Relaxed point defects in AgCuCdSiTe4 (I-4)

Each is one defect in a periodic cell, named by the atoms that it adds and removes. Nearby atoms may have rearranged, and its site needn't be the most stable one. Unless it was free, the lattice is the bulk crystal's, which may come from another functional.

Te in place of one Ag atom (Ag5Cd6Cu6Si6Te25, charge +1), loosely relaxed in r2SCAN:
48
Lattice="3.1317 -9.3952 -6.0525 3.1317 9.3952 -6.0525 9.3952 -3.1317 6.0525" pbc="T T T"
Cd 6.411 -3.248 -9.048
Cd 6.138 3.146 -8.961
Te 4.65 -4.919 -7.517
Te 7.901 -1.348 -7.546
Te 4.618 1.285 -7.465
Cu 6.362 -6.213 -6.142
Ag 9.406 -3.137 -6.085
Ag 9.335 3.162 -6.06
Cu 6.284 -0.034 -6.044
Cu 12.469 0.032 -6.037
Ag 3.13 3.138 -6.036
Te 15.305 -2.472 -5.476
Te 7.663 -4.641 -4.578
Te 4.939 -1.66 -4.607
Te 11.195 -1.658 -4.604
Te 7.625 1.583 -4.596
Te 4.985 4.621 -4.649
Te 13.804 -4.777 -4.503
Te 5.197 -7.639 -4.321
Cd 9.362 6.07 -3.18
Si 6.258 3.073 -3.068
Si 6.38 -9.474 -3
Cd 9.407 -6.283 -3.009
Si 6.27 -3.152 -3.04
Si 12.478 -3.15 -2.984
Cd 3.099 -0.132 -3.018
Cd 9.396 -0.049 -3.049
Te 10.793 -10.592 -1.735
Te 4.741 -4.447 -1.475
Te 1.393 -1.781 -1.461
Te 7.76 -1.783 -1.483
Te 4.74 1.729 -1.53
Te 11.04 1.73 -1.537
Te 7.743 4.451 -1.507
Te 7.757 -8.02 -1.43
Te 10.975 -4.48 -1.438
Cu 3.107 -3.068 -0.092
Cu 9.414 3.103 -0.128
Ag 12.514 -6.264 -0.002
Cu 9.352 -3.108 -0.003
Ag 6.297 0.042 -0.002
Te 10.766 -7.827 1.44
Te 8.101 -4.832 1.414
Te 4.514 -1.538 1.417
Te 8.105 1.552 1.448
Te 10.768 -1.553 1.454
Si 9.452 -6.316 2.995
Si 9.471 0.006 2.952

Te in place of one Cu atom (Ag6Cd6Cu5Si6Te25, charge +3), relaxed in r2SCAN:
48
Lattice="3.1317 -9.3952 -6.0525 3.1317 9.3952 -6.0525 9.3952 -3.1317 6.0525" pbc="T T T"
Cd 6.117 -3.269 -9.238
Te 8.094 -1.605 -7.791
Te 4.466 1.622 -7.766
Te 4.639 -4.937 -7.521
Te 6.214 -0.053 -6.06
Cu 6.248 -6.248 -6.05
Ag 9.448 -3.195 -5.959
Te 4.926 -7.92 -4.643
Te 7.619 -4.675 -4.577
Te 13.855 -4.63 -4.632
Te 11.181 -1.595 -4.614
Te 4.95 4.63 -4.631
Te 7.819 1.796 -4.383
Te 4.655 -1.856 -4.316
Cd 3.295 -6.135 -3.201
Si 6.366 -9.336 -3.117
Si 12.451 -3.192 -3.102
Cd 9.434 -6.272 -3.027
Si 12.533 3.122 -3.016
Si 6.356 -3.215 -2.945
Cd 9.514 -0.112 -2.886
Cd 2.979 0.129 -2.865
Si 6.194 3.205 -2.947
Te 11.015 -10.737 -1.475
Te 7.79 -8.042 -1.473
Te 11.001 -4.449 -1.458
Te 7.8 4.493 -1.478
Te 4.739 -4.461 -1.431
Te 1.487 -1.804 -1.427
Te 7.781 -1.786 -1.42
Te 4.755 1.797 -1.423
Te 11.003 1.813 -1.443
Ag 12.442 -6.329 -0.104
Ag 6.345 -6.206 -0.078
Cu 9.39 -9.405 -0.049
Cu 3.138 -3.091 0.015
Cu 9.389 -3.139 0.029
Ag 6.288 0.017 0.011
Cu 9.357 3.128 0.01
Ag 12.447 0.054 0.097
Te 10.698 -7.794 1.449
Te 8.065 -4.756 1.491
Te 4.524 -1.517 1.452
Te 10.708 -1.512 1.484
Te 8.046 1.514 1.479
Cd 6.307 -3.113 3.024
Si 9.37 0.004 3.027
Ag 9.372 -3.124 6.019

Te in place of one Cu atom (Ag6Cd6Cu5Si6Te25, charge +1), loosely relaxed in r2SCAN:
48
Lattice="3.1317 -9.3952 -6.0525 3.1317 9.3952 -6.0525 9.3952 -3.1317 6.0525" pbc="T T T"
Cd 6.375 -3.053 -9.096
Te 4.419 1.69 -7.855
Te 7.844 -1.089 -7.673
Te 4.742 -4.885 -7.584
Ag 9.202 -2.963 -6.247
Cu 6.319 -6.197 -6.061
Ag 9.506 2.936 -6.046
Te 5.395 0.215 -5.422
Te 5.046 -7.929 -4.709
Te 11.133 -1.67 -4.737
Te 7.71 -4.638 -4.597
Te 13.894 -4.634 -4.605
Te 4.921 4.626 -4.623
Te 7.669 1.617 -4.409
Te 4.51 -2.109 -3.993
Si 6.392 -9.455 -3.161
Cd 3.363 -6.257 -3.199
Cd 9.495 -6.266 -3.06
Si 12.481 -3.137 -3.149
Cd 9.54 -0.192 -2.962
Si 12.561 3.079 -3.041
Si 6.257 3.229 -2.976
Si 6.384 -3.366 -2.876
Cd 3.013 0.168 -2.797
Te 7.873 -8.088 -1.58
Te 11.061 -10.725 -1.516
Te 11.069 -4.455 -1.481
Te 10.913 1.845 -1.535
Te 7.745 4.608 -1.458
Te 1.451 -1.833 -1.399
Te 7.819 -1.843 -1.435
Te 4.833 1.834 -1.408
Te 4.81 -4.663 -1.33
Cu 9.41 -9.425 -0.051
Ag 12.512 -6.343 -0.114
Ag 12.513 -12.486 0.003
Cu 3.15 -3.176 -0.036
Cu 9.422 -3.187 0.029
Ag 6.346 0.006 -0.02
Ag 12.372 0.137 0.027
Cu 9.357 3.238 -0.03
Te 10.752 -7.842 1.446
Te 4.584 -1.574 1.358
Te 8.116 1.528 1.427
Te 8.077 -4.83 1.451
Te 10.744 -1.524 1.478
Cd 6.339 -3.136 2.983
Si 9.437 0.033 3.004

Te in place of one Si atom (Ag6Cd6Cu6Si5Te25, charge +1, atomic moments summing to 0.7 μB), relaxed in r2SCAN:
48
Lattice="3.1317 -9.3952 -6.0525 3.1317 9.3952 -6.0525 9.3952 -3.1317 6.0525" pbc="T T T"
Cd 6.267 -3.17 -9.106
Si 9.417 -0.027 -9.078
Cd 6.237 3.159 -9.053
Te 7.92 -1.419 -7.562
Te 4.646 -4.887 -7.508
Te 4.644 1.332 -7.526
Cu 6.254 -0.105 -6.156
Ag 3.13 -3.092 -6.049
Ag 15.636 -3.115 -6.049
Cu 6.145 -6.234 -5.941
Ag 9.363 -3.077 -5.908
Te 7.761 1.456 -4.872
Te 4.767 4.762 -4.871
Te 4.907 -1.596 -4.566
Te 11.254 -1.597 -4.587
Te 4.867 -7.921 -4.524
Te 7.584 -4.651 -4.536
Te 13.906 -4.629 -4.539
Cd 9.394 -0.056 -3.089
Cd 9.433 -6.26 -3.036
Si 6.266 -3.096 -3.022
Si 12.52 -3.142 -3.017
Cd 3.12 -0.003 -3.009
Te 6.264 3.091 -3.022
Te 11.054 -10.716 -1.478
Te 7.823 -8.078 -1.497
Te 10.998 -4.459 -1.464
Te 4.753 -4.448 -1.491
Te 1.446 -1.758 -1.505
Te 7.789 -1.762 -1.469
Te 10.939 1.804 -1.542
Te 4.56 1.627 -1.165
Te 7.917 4.643 -1.214
Ag 6.341 -6.227 -0.114
Cu 3.116 -3.064 -0.108
Ag 12.42 -0.017 -0.134
Cu 9.449 -9.375 -0.017
Cu 9.39 -3.108 0.014
Ag 6.286 -0.079 0.101
Cu 9.457 3.134 0.073
Te 8.037 -4.74 1.448
Te 10.756 -7.759 1.466
Te 4.46 -1.588 1.509
Te 10.764 -1.517 1.478
Te 8.081 1.503 1.481
Si 9.371 -6.273 2.987
Si 9.437 0.004 3.027
Cd 6.322 -3.126 3.062

Ag in place of one Te atom (Ag7Cd6Cu6Si6Te23, charge +1), relaxed in r2SCAN:
48
Lattice="3.1317 -9.3952 -6.0525 3.1317 9.3952 -6.0525 9.3952 -3.1317 6.0525" pbc="T T T"
Cd 6.271 -3.128 -9.095
Te 4.647 -4.894 -7.523
Te 7.985 -1.389 -7.513
Te 4.628 1.417 -7.522
Cu 6.13 -0.225 -6.3
Cu 6.242 -6.233 -6.041
Ag 3.194 -3.062 -6.03
Cu 6.26 6.244 -6.045
Ag 3.135 9.376 -6.045
Ag 9.446 -3.164 -5.947
Ag 7.446 1.503 -4.685
Te 4.926 -7.89 -4.587
Te 7.619 -4.663 -4.558
Te 13.857 -4.648 -4.58
Te 11.222 -1.606 -4.57
Te 4.948 4.616 -4.589
Te 4.963 -1.552 -4.505
Cd 3.16 -6.235 -3.058
Cd 9.387 0.081 -3.149
Si 6.337 3.049 -3.096
Si 6.291 -9.387 -3.047
Cd 9.425 -6.276 -3.006
Si 6.318 -3.128 -2.999
Si 12.533 -3.146 -2.991
Cd 3.112 0.056 -2.965
Cd 9.374 6.268 -2.986
Te 11.031 -10.747 -1.462
Te 1.523 -1.791 -1.461
Te 7.816 -1.709 -1.508
Te 4.763 1.838 -1.482
Te 10.987 1.798 -1.503
Te 7.736 4.468 -1.492
Te 7.801 -8.086 -1.439
Te 4.77 -4.484 -1.438
Te 11.005 -4.458 -1.436
Cu 9.449 -9.406 0.022
Ag 6.294 -6.316 -0.049
Cu 9.334 -3.125 0.011
Ag 6.237 0.009 -0.03
Cu 9.359 3.137 -0.027
Ag 12.473 0.034 0.052
Te 10.771 -7.736 1.458
Te 7.994 -4.77 1.485
Te 4.486 -1.516 1.468
Te 10.713 -1.528 1.49
Te 8.041 1.501 1.468
Si 9.403 -6.258 3.023
Si 9.39 0.01 3.032

Ag in place of one Te atom (Ag7Cd6Cu6Si6Te23, charge -1), relaxed in r2SCAN:
48
Lattice="3.1317 -9.3952 -6.0525 3.1317 9.3952 -6.0525 9.3952 -3.1317 6.0525" pbc="T T T"
Cd 6.237 -3.11 -9.085
Te 4.598 -4.869 -7.49
Te 8.042 -1.466 -7.54
Te 4.652 1.369 -7.476
Cu 6.142 -0.356 -6.371
Ag 3.157 -2.99 -6.008
Cu 6.143 -6.218 -5.94
Ag 9.53 -3.219 -5.937
Ag 9.386 2.607 -5.632
Te 13.868 -4.665 -4.598
Te 7.571 -4.606 -4.555
Te 11.274 -1.612 -4.555
Ag 7.148 1.374 -4.602
Te 4.832 4.726 -4.582
Te 4.86 -7.897 -4.494
Te 4.965 -1.525 -4.462
Cd 9.535 0.552 -3.699
Cd 9.433 -6.231 -3.081
Si 6.116 3 -3.135
Si 6.317 -9.403 -3.042
Si 12.568 -3.136 -3.024
Cd 9.355 6.189 -3.006
Cd 3.189 -6.179 -2.908
Si 6.328 -3.099 -2.906
Cd 3.134 0.133 -2.925
Te 7.898 -1.596 -1.65
Te 7.696 4.396 -1.551
Te 11.032 -10.776 -1.493
Te 7.841 -8.039 -1.522
Te 10.993 -4.419 -1.47
Te 1.596 -1.782 -1.477
Te 11.053 1.803 -1.533
Te 4.92 -4.575 -1.288
Te 4.65 1.871 -1.321
Cu 9.273 -3.058 -0.052
Ag 6.281 -0.012 -0.071
Cu 9.383 3.134 -0.076
Cu 9.457 -9.386 -0.016
Cu 3.191 -3.184 -0.01
Ag 0.036 -0.033 -0.009
Ag 12.481 0.026 0.054
Te 8.017 -4.805 1.418
Te 4.517 -1.515 1.447
Te 8.067 1.512 1.439
Te 10.811 -7.748 1.494
Te 10.702 -1.525 1.483
Si 9.438 -6.22 3.027
Si 9.389 0.017 3.032

Ag in place of one Te atom (Ag7Cd6Cu6Si6Te23, charge -3), relaxed in r2SCAN:
48
Lattice="3.1317 -9.3952 -6.0525 3.1317 9.3952 -6.0525 9.3952 -3.1317 6.0525" pbc="T T T"
Cd 6.033 -3.015 -9.163
Si 9.415 -0.044 -9.077
Cd 6.302 3.114 -8.822
Te 8.007 -1.579 -7.632
Te 4.56 -4.891 -7.492
Te 5.125 1.536 -6.874
Cu 6.384 -0.483 -6.157
Cu 12.505 -0.051 -6.005
Cu 6.291 6.202 -6.008
Cu 6.084 -6.269 -5.949
Ag 9.406 -3.317 -5.936
Ag 3.107 3.212 -5.943
Ag 9.48 2.695 -5.731
Ag 7.087 1.679 -4.855
Te 13.68 -4.637 -4.629
Te 11.062 -1.635 -4.617
Te 4.814 -7.941 -4.482
Te 7.494 -4.677 -4.511
Te 4.933 -1.653 -4.458
Te 4.781 4.822 -4.445
Cd 9.357 0.56 -3.9
Si 6.15 3.047 -3.107
Cd 9.434 -6.206 -3.039
Cd 3.156 0.084 -2.961
Si 12.54 3.101 -2.982
Si 6.292 -3.138 -2.85
Si 12.61 -2.897 -2.901
Cd 9.342 6.187 -2.947
Te 7.86 -8.082 -1.555
Te 7.895 -1.636 -1.636
Te 10.999 1.681 -1.583
Te 10.968 -4.462 -1.47
Te 1.583 -1.814 -1.476
Te 7.71 4.4 -1.48
Te 11.018 -10.786 -1.438
Te 4.632 1.855 -1.332
Te 4.908 -4.588 -1.236
Ag 6.281 -0.021 -0.09
Cu 9.404 3.036 -0.119
Cu 9.3 -3.1 -0.048
Ag 12.5 6.131 0.042
Ag 12.447 -6.211 0.072
Te 8.034 -4.791 1.495
Te 4.525 -1.519 1.457
Te 10.703 -1.53 1.485
Te 8.044 1.49 1.459
Te 10.776 -7.859 1.577
Si 9.358 -0.017 3.044

Ag in place of one Te atom (Ag7Cd6Cu6Si6Te23, charge -2, atomic moments summing to 0.6 μB), relaxed in r2SCAN:
48
Lattice="3.1317 -9.3952 -6.0525 3.1317 9.3952 -6.0525 9.3952 -3.1317 6.0525" pbc="T T T"
Cd 6.114 -3.088 -9.108
Si 9.429 -0.05 -9.067
Cd 6.283 3.126 -8.883
Te 8.037 -1.576 -7.577
Te 4.575 -4.906 -7.461
Te 4.861 1.393 -7.173
Cu 6.31 -0.435 -6.233
Ag 3.114 -3.054 -5.956
Cu 12.541 -0.049 -5.991
Cu 6.278 6.217 -5.997
Ag 3.133 9.303 -6.006
Cu 6.141 -6.261 -5.933
Ag 9.502 -3.241 -5.846
Ag 9.383 2.755 -5.834
Ag 7.018 1.66 -4.897
Te 13.771 -4.66 -4.59
Te 4.846 -7.931 -4.471
Te 7.547 -4.662 -4.505
Te 11.156 -1.575 -4.476
Te 4.786 4.756 -4.502
Te 4.961 -1.615 -4.439
Cd 9.373 0.693 -3.918
Si 6.144 3.027 -3.096
Cd 9.442 -6.244 -3.038
Si 12.534 3.124 -2.989
Cd 9.344 6.175 -2.951
Si 6.309 -3.145 -2.856
Si 12.573 -3.061 -2.916
Cd 3.146 0.085 -2.941
Te 7.892 -1.641 -1.635
Te 10.975 1.732 -1.572
Te 7.868 -8.096 -1.526
Te 1.57 -1.807 -1.466
Te 7.686 4.411 -1.471
Te 11.017 -10.796 -1.437
Te 10.972 -4.47 -1.425
Te 4.853 -4.585 -1.263
Te 4.651 1.838 -1.324
Ag 6.287 -0.039 -0.07
Cu 9.379 3.079 -0.073
Cu 9.271 -3.096 -0.031
Ag 12.468 0.055 0.066
Te 8.011 -4.808 1.471
Te 4.524 -1.528 1.469
Te 10.697 -1.542 1.496
Te 8.054 1.481 1.468
Te 10.785 -7.811 1.555
Si 9.37 -0.022 3.06

Cu in place of one Te atom (Ag6Cd6Cu7Si6Te23, charge +1), loosely relaxed in r2SCAN:
48
Lattice="3.1317 -9.3952 -6.0525 3.1317 9.3952 -6.0525 9.3952 -3.1317 6.0525" pbc="T T T"
Cd 6.325 -3.2 -9.14
Te 4.627 -4.856 -7.506
Te 7.97 -1.419 -7.537
Te 4.612 1.392 -7.506
Cu 6.201 -0.167 -6.274
Ag 3.186 -2.977 -6.064
Cu 6.153 -6.184 -5.952
Ag 9.491 -3.182 -6.01
Cu 6.259 6.205 -5.959
Te 4.89 -7.907 -4.559
Te 13.852 -4.678 -4.576
Te 7.615 -4.619 -4.565
Te 11.183 -1.578 -4.56
Te 5 4.473 -4.576
Te 5.009 -1.429 -4.427
Cu 6.576 0.675 -3.831
Cd 9.231 0.129 -3.196
Si 6.322 2.828 -3.056
Si 6.278 -9.396 -3.033
Cd 3.123 -6.264 -3.037
Cd 9.427 -6.276 -3.031
Si 6.324 -3.118 -2.974
Si 12.529 -3.136 -3.023
Cd 9.324 6.226 -2.946
Cd 2.997 0.082 -2.833
Te 10.957 1.771 -1.573
Te 7.86 -8.132 -1.467
Te 4.734 -4.445 -1.473
Te 10.983 -4.421 -1.466
Te 7.803 -1.705 -1.453
Te 7.714 4.358 -1.513
Te 11.019 -10.773 -1.445
Te 1.504 -1.864 -1.398
Te 4.661 1.845 -1.355
Ag 6.638 -6.022 -0.39
Ag 6.205 0.02 0.003
Ag 12.459 0.065 0.001
Cu 9.382 3.112 -0.042
Ag 12.518 6.223 0.014
Cu 9.496 -9.411 0.083
Cu 9.392 -3.078 0.052
Te 10.815 -7.697 1.456
Te 8.038 -4.7 1.522
Te 4.476 -1.534 1.503
Te 10.743 -1.476 1.523
Te 8.052 1.497 1.464
Si 9.403 -6.266 3.016
Si 9.366 0.016 3.066

Cu in place of one Te atom (Ag6Cd6Cu7Si6Te23, charge -1), loosely relaxed in r2SCAN:
48
Lattice="3.1317 -9.3952 -6.0525 3.1317 9.3952 -6.0525 9.3952 -3.1317 6.0525" pbc="T T T"
Cd 6.143 -3.126 -9.12
Cd 6.256 3.133 -8.922
Te 7.996 -1.494 -7.605
Te 4.565 -4.882 -7.465
Te 4.773 1.288 -7.299
Cu 6.22 6.176 -6.076
Ag 3.186 9.326 -6.042
Cu 6.141 -6.221 -5.934
Ag 3.209 -2.945 -5.931
Cu 6.946 0.055 -5.901
Ag 9.454 -3.052 -5.785
Ag 9.057 2.208 -5.832
Te 13.812 -4.619 -4.578
Te 4.768 4.685 -4.564
Te 4.871 -7.915 -4.479
Te 7.566 -4.626 -4.511
Te 5.123 -1.464 -4.538
Te 11.334 -1.528 -4.466
Cu 7.093 1.762 -4.276
Cd 8.975 0.047 -3.836
Si 6.332 -9.462 -3.055
Cd 9.354 6.151 -3.051
Cd 9.443 -6.229 -3.044
Cd 3.171 0.067 -2.997
Si 12.461 3.093 -3.05
Si 6.258 -3.12 -2.908
Si 12.603 -3.099 -2.9
Si 6.154 3.206 -2.936
Te 10.86 1.705 -1.663
Te 7.851 -1.673 -1.577
Te 11.035 -10.838 -1.51
Te 7.87 -8.112 -1.516
Te 1.528 -1.82 -1.54
Te 10.999 -4.426 -1.421
Te 7.682 4.565 -1.361
Te 4.858 -4.594 -1.292
Te 4.635 1.875 -1.338
Ag 6.257 0.014 -0.06
Ag 12.416 0.031 -0.075
Cu 9.381 3.111 -0.072
Cu 9.542 -9.396 -0.004
Cu 9.222 -3.171 0.038
Te 7.861 -4.979 1.352
Te 4.491 -1.561 1.395
Te 10.843 -7.747 1.506
Te 10.684 -1.555 1.475
Te 8.056 1.502 1.469
Si 9.384 -0.019 3.042

Cu in place of one Te atom (Ag6Cd6Cu7Si6Te23, charge -3), relaxed in r2SCAN:
48
Lattice="3.1317 -9.3952 -6.0525 3.1317 9.3952 -6.0525 9.3952 -3.1317 6.0525" pbc="T T T"
Cd 5.975 -2.974 -9.153
Si 9.418 -0.057 -9.087
Cd 6.261 3.017 -8.764
Te 7.961 -1.535 -7.636
Te 4.583 -4.919 -7.49
Te 5.214 1.493 -6.693
Cu 6.174 -6.308 -6.003
Cu 12.487 -0.046 -5.997
Cu 6.249 6.254 -6.03
Ag 9.374 -3.277 -5.939
Ag 3.102 -3.099 -5.935
Cu 6.864 -0.283 -5.789
Ag 9.284 2.631 -5.724
Cu 6.962 1.85 -4.761
Te 13.65 -4.596 -4.639
Te 11.035 -1.608 -4.589
Te 4.841 -7.933 -4.503
Te 7.533 -4.724 -4.492
Te 5.065 -1.65 -4.504
Te 4.715 4.894 -4.479
Cd 8.969 0.335 -4.022
Si 6.194 3.2 -3.189
Cd 3.213 0.06 -3.054
Cd 9.459 -6.228 -2.984
Si 12.516 3.056 -2.993
Cd 9.365 6.189 -2.988
Si 12.621 -2.855 -2.874
Si 6.292 -3.187 -2.845
Te 10.929 1.643 -1.654
Te 7.9 -1.711 -1.601
Te 11.004 -10.781 -1.45
Te 7.806 -8.081 -1.508
Te 1.562 -1.786 -1.539
Te 4.728 1.868 -1.464
Te 7.711 4.455 -1.482
Te 11.019 -4.472 -1.439
Te 4.852 -4.593 -1.236
Ag 6.309 -0.004 -0.119
Cu 9.406 3.039 -0.138
Cu 9.308 -3.175 -0.011
Ag 12.51 0.096 0.023
Ag 12.501 6.139 0.036
Te 4.538 -1.501 1.428
Te 7.987 -4.883 1.459
Te 10.706 -1.533 1.456
Te 8.051 1.492 1.464
Te 10.806 -7.892 1.592
Si 9.371 -0.033 3.036

Cu in place of one Te atom (Ag6Cd6Cu7Si6Te23, charge -2, atomic moments summing to 0.6 μB), relaxed in r2SCAN:
48
Lattice="3.1317 -9.3952 -6.0525 3.1317 9.3952 -6.0525 9.3952 -3.1317 6.0525" pbc="T T T"
Cd 6.065 -3.072 -9.131
Cd 6.272 3.135 -8.873
Te 8.014 -1.54 -7.633
Te 4.549 -4.873 -7.449
Te 4.986 1.338 -7.116
Cu 6.243 6.171 -6.062
Cu 6.987 0.025 -5.965
Ag 8.884 2.073 -5.993
Ag 3.158 9.291 -6.035
Cu 6.119 -6.218 -5.918
Ag 3.2 -2.919 -5.891
Ag 9.458 -3.157 -5.847
Te 13.745 -4.621 -4.607
Te 4.855 -7.929 -4.481
Te 7.548 -4.625 -4.5
Te 11.205 -1.529 -4.508
Te 5.146 -1.446 -4.514
Te 4.76 4.759 -4.501
Cu 6.921 1.747 -4.415
Cd 8.978 0.209 -3.816
Si 6.333 -9.472 -3.066
Cd 9.379 6.136 -3.058
Cd 9.434 -6.193 -3.011
Cd 3.182 0.085 -2.994
Si 12.487 3.094 -3.049
Si 6.135 3.175 -2.969
Si 6.275 -3.096 -2.882
Si 12.616 -2.998 -2.885
Te 10.925 1.67 -1.653
Te 7.886 -1.655 -1.577
Te 11.024 -10.83 -1.495
Te 7.863 -8.104 -1.529
Te 1.553 -1.817 -1.538
Te 11 -4.427 -1.424
Te 7.715 4.494 -1.406
Te 4.89 -4.593 -1.278
Te 4.634 1.888 -1.314
Ag 6.281 0.017 -0.076
Cu 9.405 3.041 -0.099
Cu 9.485 -9.423 0.017
Cu 9.239 -3.171 0.036
Ag 12.51 0.029 -0.028
Te 7.898 -4.968 1.363
Te 4.521 -1.556 1.391
Te 10.842 -7.78 1.513
Te 10.692 -1.533 1.471
Te 8.045 1.509 1.488
Si 9.378 -0.014 3.052

Cu in place of one Si atom (Ag6Cd6Cu7Si5Te24, charge -3), relaxed in r2SCAN:
48
Lattice="3.1317 -9.3952 -6.0525 3.1317 9.3952 -6.0525 9.3952 -3.1317 6.0525" pbc="T T T"
Ag 6.258 0.007 -12.088
Cd 6.395 -3.198 -9.213
Si 9.404 -0.039 -9.075
Cd 6.251 3.119 -8.975
Te 4.672 -4.898 -7.54
Te 7.901 -1.387 -7.54
Te 4.624 1.333 -7.44
Cu 6.248 -6.326 -6.065
Ag 9.467 -3.155 -6.068
Ag 3.147 -3.131 -6.056
Cu 6.316 -0.028 -6.061
Cu 6.154 6.284 -6.064
Ag 9.366 3.069 -6.04
Te 7.583 -4.644 -4.621
Te 4.915 -1.608 -4.567
Te 7.583 1.601 -4.61
Te 4.953 4.612 -4.608
Te 4.889 -7.879 -4.514
Te 13.905 -4.653 -4.523
Te 11.207 -1.614 -4.549
Cd 9.316 0.056 -3.162
Cd 9.416 -6.263 -3.117
Si 6.257 -3.14 -3.028
Si 12.56 -3.123 -3.014
Cu 6.279 3.105 -3.013
Si 12.491 3.138 -3.038
Cd 3.189 0.098 -2.935
Cd 9.325 6.181 -2.892
Te 11.026 -10.732 -1.493
Te 7.814 -8.039 -1.517
Te 11 -4.474 -1.489
Te 7.77 -1.767 -1.485
Te 1.486 -1.74 -1.539
Te 4.749 1.793 -1.452
Te 10.968 1.797 -1.518
Te 4.741 -4.442 -1.425
Te 7.775 4.443 -1.448
Cu 9.407 -9.389 0
Cu 9.368 -3.123 -0.008
Ag 6.198 0.008 -0.001
Ag 12.521 0.092 0.007
Cu 9.408 3.193 0.003
Te 8.083 1.497 1.424
Te 10.758 -7.781 1.498
Te 8.024 -4.75 1.452
Te 4.466 -1.558 1.491
Te 10.744 -1.503 1.454
Si 9.421 0.012 3.018

Cu in place of one Si atom (Ag6Cd6Cu7Si5Te24, charge -2, atomic moments summing to 0.8 μB), relaxed in r2SCAN:
48
Lattice="3.1317 -9.3952 -6.0525 3.1317 9.3952 -6.0525 9.3952 -3.1317 6.0525" pbc="T T T"
Ag 6.257 0.004 -12.093
Cd 6.393 -3.211 -9.184
Si 9.402 -0.027 -9.065
Cd 6.248 3.128 -8.982
Te 4.682 -4.911 -7.536
Te 7.906 -1.394 -7.526
Te 4.617 1.33 -7.46
Ag 9.47 -3.162 -6.056
Ag 3.151 -3.134 -6.062
Cu 6.312 -0.023 -6.073
Ag 9.371 3.08 -6.056
Cu 6.183 6.278 -6.056
Cu 6.24 -6.343 -6.049
Te 7.584 -4.649 -4.622
Te 4.915 -1.606 -4.575
Te 11.2 -1.612 -4.551
Te 7.568 1.627 -4.634
Te 4.961 4.599 -4.631
Te 4.877 -7.887 -4.509
Te 13.91 -4.653 -4.523
Cd 9.304 0.064 -3.152
Cd 9.41 -6.266 -3.109
Si 6.261 -3.133 -3.039
Si 12.543 -3.133 -3.011
Cu 6.279 3.117 -2.999
Si 12.502 3.142 -3.039
Cd 3.182 0.08 -2.945
Cd 9.353 6.199 -2.913
Te 11.032 -10.73 -1.486
Te 7.815 -8.04 -1.5
Te 10.991 -4.481 -1.481
Te 1.495 -1.753 -1.515
Te 7.762 -1.753 -1.489
Te 4.738 1.794 -1.464
Te 10.962 1.802 -1.517
Te 7.799 4.459 -1.461
Te 4.755 -4.437 -1.44
Cu 9.412 -9.394 0.002
Cu 9.362 -3.112 -0.009
Ag 6.185 0.004 0
Ag 12.508 0.081 -0.003
Cu 9.416 3.189 0.014
Te 8.073 1.496 1.422
Te 10.757 -7.779 1.496
Te 8.028 -4.748 1.453
Te 4.466 -1.549 1.504
Te 10.743 -1.505 1.46
Si 9.418 0.011 3.017

Cd in place of one Te atom (Ag6Cd7Cu6Si6Te23, charge -2), relaxed in r2SCAN:
48
Lattice="3.1317 -9.3952 -6.0525 3.1317 9.3952 -6.0525 9.3952 -3.1317 6.0525" pbc="T T T"
Cd 6.026 -3.001 -9.111
Si 9.408 -0.034 -9.079
Cd 6.307 3.123 -8.85
Te 8.005 -1.56 -7.603
Te 4.558 -4.893 -7.485
Te 5.045 1.449 -6.992
Cu 6.294 -0.525 -6.171
Cu 6.076 -6.273 -5.954
Ag 9.369 -3.355 -5.96
Cu 12.528 -0.052 -6.016
Cu 6.279 6.19 -5.988
Ag 3.131 3.181 -5.946
Ag 9.517 2.762 -5.779
Cd 7.14 1.655 -4.879
Te 11.051 -1.657 -4.682
Te 13.683 -4.619 -4.6
Te 4.807 -7.942 -4.49
Te 7.486 -4.696 -4.503
Te 4.905 -1.671 -4.422
Te 4.763 4.81 -4.436
Cd 9.576 0.638 -3.899
Cd 9.453 -6.205 -3.042
Si 6.089 3.094 -3.043
Si 12.557 3.114 -2.979
Cd 9.348 6.206 -2.957
Si 12.562 -2.886 -2.932
Cd 3.121 0.083 -2.947
Si 6.305 -3.15 -2.845
Te 7.869 -8.085 -1.558
Te 7.902 -1.635 -1.65
Te 10.975 -4.444 -1.469
Te 1.58 -1.818 -1.452
Te 11.018 1.715 -1.539
Te 7.722 4.393 -1.487
Te 11.03 -10.792 -1.44
Te 4.635 1.836 -1.315
Te 4.884 -4.593 -1.232
Cu 9.306 -3.083 -0.053
Ag 6.293 -0.052 -0.075
Cu 9.391 3.057 -0.079
Ag 12.493 6.126 0.048
Ag 12.444 -6.211 0.061
Te 8.055 -4.771 1.504
Te 4.508 -1.524 1.464
Te 10.708 -1.529 1.485
Te 8.041 1.479 1.461
Te 10.773 -7.853 1.571
Si 9.363 -0.018 3.044
